Relaxed structures: I41/amd YVO4(100) on Fm-3m HfO2(111)

1 cell of YVO4(100) on 4 of HfO2(111), with [001] along [1-21]; the film is strained by +0.3% and −1.8% in the plane and +0.7% along its normal. The learned potential PET-MAD placed the film on the substrate, for up to three pairs of terminations. DFT then relaxed up to 6 Å on each side of the interface, with the rest of the substrate held and the rest of the film rigid, and the same atoms of each slab alone.

The strained slab of I41/amd YVO4(100) alone (48 O, 12 V and 12 Y atoms), relaxed in r2SCAN+rVV10:
72
Lattice="0 6.1702 0 -7.1247 0 0 0 0 33.6" pbc="T T F"
O -0.008 0.506 6.599
O -3.567 5.873 6.598
O -4.876 1.983 7.745
O -2.262 1.983 7.75
O -5.824 4.396 7.746
V -3.569 0.853 7.793
O -1.313 4.397 7.752
V -0.006 5.527 7.795
Y -0.006 2.397 7.934
Y -3.569 3.982 7.933
O -0.002 0.383 9.184
O -3.573 5.998 9.183
O -0.004 2.871 10.127
O -3.571 3.509 10.126
Y -0.005 0.865 11.423
O -2.252 1.344 11.439
V -3.565 2.422 11.443
V -0.01 3.959 11.444
O -1.323 5.037 11.439
Y -3.57 5.516 11.422
O -4.886 1.352 11.453
O -5.814 5.029 11.453
O -0.028 2.889 12.759
O -3.547 3.492 12.759
O -7.117 0.408 13.684
O -3.582 5.97 13.684
V -3.56 0.871 15.009
O -4.873 1.942 15.006
O -2.247 1.963 15.012
Y -0.004 2.421 15.01
Y -3.572 3.959 15.011
O -5.827 4.438 15.007
O -1.329 4.417 15.014
V -0.015 5.509 15.011
O -7.11 0.407 16.337
O -3.59 5.975 16.338
O -0.02 2.885 17.262
O -3.554 3.493 17.262
Y -0.01 0.874 18.589
O -4.891 1.332 18.593
O -2.264 1.353 18.586
V -3.578 2.424 18.589
V -7.122 3.956 18.587
O -5.81 5.048 18.59
O -1.31 5.027 18.585
Y -3.566 5.506 18.588
O -0.028 2.889 19.916
O -3.547 3.492 19.915
O -7.117 0.408 20.841
O -3.582 5.97 20.84
O -2.254 1.947 22.15
O -4.883 1.953 22.148
V -3.572 0.875 22.152
Y -0.007 2.431 22.18
Y -3.569 3.951 22.177
O -5.817 4.425 22.152
O -1.322 4.435 22.152
V -0.003 5.506 22.155
O -0.003 0.424 23.47
O -3.572 5.959 23.469
O -0.004 2.907 24.42
O -3.569 3.471 24.417
Y -0.009 0.896 25.661
Y -3.571 5.479 25.658
V -3.569 2.44 25.808
V -0.007 3.938 25.811
O -4.873 1.31 25.861
O -2.267 1.307 25.856
O -5.829 5.071 25.869
O -1.31 5.068 25.856
O -0.011 2.78 26.999
O -3.569 3.596 26.996
